Relaxed surfaces of NbSi2 (P6222)

Miller indices refer to the conventional cell with roughly a = 4.8 Å, c = 6.6 Å. A slab's termination, or an adsorbate's site, needn't be the most stable one. Unless it was free, the lattice is the bulk crystal's, which may come from another functional.

A (11-21) slab with OH added as an adsorbate (HNb12OSi24), relaxed in RPBE with the first 18 atoms held:
38
Lattice="8.2134 0 0 3.9434 7.2049 0 0 0 22.4563" pbc="T T F"
Si 7.87 5.504 6.198
Si 2.339 0.688 6.341
Nb 9.263 3.074 6.338
Si 4.735 5.833 6.531
Si 7.424 1.262 6.607
Nb 6.148 3.593 6.648
Si 3.6 2.859 6.902
Si 10.332 5.308 6.872
Nb 4.95 0.522 7.048
Si 1.094 1.417 8.421
Si 7.835 3.901 8.543
Nb 6.443 6.263 8.511
Nb 11.426 6.746 8.739
Si 4.688 4.313 8.781
Si 6.06 2.052 8.86
Si 3.598 1.391 9.163
Nb 2.146 3.712 9.189
Si 8.947 6.101 9.249
Si 6.461 4.615 10.705
Nb 7.865 2.225 10.751
Si 4.939 7.043 10.795
Si 3.163 5.203 11.106
Si 6.119 0.294 11.18
Nb 4.679 2.763 11.216
Si 8.906 4.533 11.443
Nb 7.508 6.898 11.422
Si 2.156 2.051 11.546
Nb 5.056 5.436 12.91
Si 7.931 0.551 13.025
Si 6.514 3.06 13.039
Si 3.188 3.619 13.333
Nb 9.993 5.902 13.313
Si 4.746 1.016 13.423
Si 2.259 0.58 13.601
Si 7.501 5.38 13.758
Nb 8.926 2.835 13.893
O 8.701 2.706 15.798
H 8.007 2.498 16.437

A (11-21) slab with OH added as an adsorbate (HNb12OSi24), relaxed in RPBE with the first 18 atoms held:
38
Lattice="8.2134 0 0 3.9434 7.2049 0 0 0 22.4563" pbc="T T F"
Si 7.87 5.504 6.198
Si 2.339 0.688 6.341
Nb 9.263 3.074 6.338
Si 4.735 5.833 6.531
Si 7.424 1.262 6.607
Nb 6.148 3.593 6.648
Si 3.6 2.859 6.902
Si 10.332 5.308 6.872
Nb 4.95 0.522 7.048
Si 1.094 1.417 8.421
Si 7.835 3.901 8.543
Nb 6.443 6.263 8.511
Nb 11.426 6.746 8.739
Si 4.688 4.313 8.781
Si 6.06 2.052 8.86
Si 3.598 1.391 9.163
Nb 2.146 3.712 9.189
Si 8.947 6.101 9.249
Nb 7.883 2.232 10.737
Si 6.469 4.627 10.699
Si 4.972 7.046 10.772
Si 3.17 5.198 11.103
Si 6.124 0.298 11.165
Nb 4.704 2.749 11.223
Si 8.942 4.53 11.42
Nb 7.536 6.894 11.506
Si 2.166 2.059 11.553
Si 7.952 0.542 12.945
Nb 5.05 5.43 12.881
Si 6.526 3.057 13.025
Nb 9.991 5.897 13.327
Si 4.392 1.274 13.432
Si 3.248 3.64 13.453
Nb 8.959 2.884 13.624
Si 2.087 0.515 13.717
Si 7.483 5.222 13.724
O 5.374 0.537 14.702
H 6.163 1.106 14.866

A (10-11) slab with H added as an adsorbate (HNb18Si36), relaxed in RPBE with the first 38 atoms held:
55
Lattice="2.4177 7.8495 0 -9.6709 0 0 0 0 25.4596" pbc="T T F"
Si -6.009 6.554 6.345
Si -1.173 6.554 6.345
Si -4.838 4.368 6.867
Si -0.003 4.368 6.867
Si -6.117 1.494 7.417
Si -1.282 1.494 7.417
Nb -3.566 6.732 7.391
Nb 1.269 6.732 7.391
Nb -7.256 3.776 7.951
Nb -2.42 3.776 7.951
Nb -8.491 0.724 8.514
Nb -3.655 0.724 8.514
Si -5.969 5.95 8.668
Si -1.133 5.95 8.668
Si -4.828 2.997 9.019
Si 0.007 2.997 9.019
Si -6.104 0.003 9.735
Si -1.269 0.003 9.735
Si -3.684 5.265 9.669
Si 1.151 5.265 9.669
Si -7.265 2.211 10.313
Si -2.429 2.211 10.313
Nb -6.039 4.482 10.881
Nb -1.203 4.482 10.881
Si -5.997 7.153 10.889
Si -1.162 7.153 10.889
Nb -4.845 1.51 11.48
Nb -0.01 1.51 11.48
Si -8.415 3.716 12.071
Si -3.579 3.716 12.071
Nb -3.621 6.387 12.078
Nb 1.214 6.387 12.078
Si -7.265 0.808 12.647
Si -2.429 0.808 12.647
Si -6.104 3.016 13.225
Si -1.269 3.016 13.225
Si -6.102 5.604 13.29
Si -1.266 5.604 13.29
Si -4.817 0.022 13.939
Si -0.002 0.005 14.005
Si 1.253 4.884 14.245
Si -3.545 4.912 14.284
Nb -3.664 2.301 14.437
Nb -8.51 2.276 14.461
Nb -4.822 7.079 14.989
Nb -0.022 7.058 15.025
Si -6.121 1.521 15.52
Si -1.32 1.537 15.537
Nb -5.992 4.132 15.552
Nb -1.181 4.156 15.566
Si -2.425 6.541 16.097
Si -7.19 6.543 16.21
Si -3.626 4.371 16.614
Si 1.223 4.425 16.587
H -7.232 7.24 17.552

A (10-11) slab with OH added as an adsorbate (HNb18OSi36), relaxed in RPBE with the first 38 atoms held:
56
Lattice="2.4177 7.8495 0 -9.6709 0 0 0 0 25.4596" pbc="T T F"
Si -6.009 6.554 6.345
Si -1.173 6.554 6.345
Si -4.838 4.368 6.867
Si -0.003 4.368 6.867
Si -6.117 1.494 7.417
Si -1.282 1.494 7.417
Nb -3.566 6.732 7.391
Nb 1.269 6.732 7.391
Nb -7.256 3.776 7.951
Nb -2.42 3.776 7.951
Nb -8.491 0.724 8.514
Nb -3.655 0.724 8.514
Si -5.969 5.95 8.668
Si -1.133 5.95 8.668
Si -4.828 2.997 9.019
Si 0.007 2.997 9.019
Si -6.104 0.003 9.735
Si -1.269 0.003 9.735
Si -3.684 5.265 9.669
Si 1.151 5.265 9.669
Si -7.265 2.211 10.313
Si -2.429 2.211 10.313
Nb -6.039 4.482 10.881
Nb -1.203 4.482 10.881
Si -5.997 7.153 10.889
Si -1.162 7.153 10.889
Nb -4.845 1.51 11.48
Nb -0.01 1.51 11.48
Si -8.415 3.716 12.071
Si -3.579 3.716 12.071
Nb -3.621 6.387 12.078
Nb 1.214 6.387 12.078
Si -7.265 0.808 12.647
Si -2.429 0.808 12.647
Si -6.104 3.016 13.225
Si -1.269 3.016 13.225
Si -6.102 5.604 13.29
Si -1.266 5.604 13.29
Si -4.833 0.012 13.945
Si -9.662 0.003 13.959
Si -3.556 4.918 14.279
Si 1.243 4.878 14.269
Nb -8.517 2.279 14.42
Nb -3.661 2.296 14.438
Nb 0.002 7.079 15.027
Nb -4.838 7.098 15.078
Si -6.103 1.541 15.511
Si -1.315 1.544 15.542
Nb -6.032 4.139 15.548
Nb -1.171 4.151 15.562
Si -7.262 6.471 16.128
Si -2.379 6.567 16.138
Si 1.214 4.328 16.616
Si -3.662 4.512 16.62
O -6.178 7.382 17.164
H -8.867 0.457 17.33

A (10-11) slab with OH added as an adsorbate (HNb18OSi36), relaxed in RPBE with the first 38 atoms held:
56
Lattice="2.4177 7.8495 0 -9.6709 0 0 0 0 25.4596" pbc="T T F"
Si -6.009 6.554 6.345
Si -1.173 6.554 6.345
Si -4.838 4.368 6.867
Si -0.003 4.368 6.867
Si -6.117 1.494 7.417
Si -1.282 1.494 7.417
Nb -3.566 6.732 7.391
Nb 1.269 6.732 7.391
Nb -7.256 3.776 7.951
Nb -2.42 3.776 7.951
Nb -8.491 0.724 8.514
Nb -3.655 0.724 8.514
Si -5.969 5.95 8.668
Si -1.133 5.95 8.668
Si -4.828 2.997 9.019
Si 0.007 2.997 9.019
Si -6.104 0.003 9.735
Si -1.269 0.003 9.735
Si -3.684 5.265 9.669
Si 1.151 5.265 9.669
Si -7.265 2.211 10.313
Si -2.429 2.211 10.313
Nb -6.039 4.482 10.881
Nb -1.203 4.482 10.881
Si -5.997 7.153 10.889
Si -1.162 7.153 10.889
Nb -4.845 1.51 11.48
Nb -0.01 1.51 11.48
Si -8.415 3.716 12.071
Si -3.579 3.716 12.071
Nb -3.621 6.387 12.078
Nb 1.214 6.387 12.078
Si -7.265 0.808 12.647
Si -2.429 0.808 12.647
Si -6.104 3.016 13.225
Si -1.269 3.016 13.225
Si -6.102 5.604 13.29
Si -1.266 5.604 13.29
Si -4.814 0.021 13.947
Si -9.666 0.003 13.991
Si 1.274 4.884 14.243
Si -3.542 4.91 14.28
Nb -8.511 2.278 14.45
Nb -3.662 2.302 14.449
Nb -4.822 7.073 14.99
Nb -0.003 7.05 15.039
Si -6.125 1.531 15.524
Si -1.308 1.528 15.544
Nb -6.002 4.16 15.552
Nb -1.184 4.155 15.557
Si -2.419 6.549 16.109
Si -7.206 6.614 16.292
Si -3.627 4.387 16.612
Si 1.211 4.464 16.573
O -7.133 7.327 17.833
H -6.268 7.216 18.262
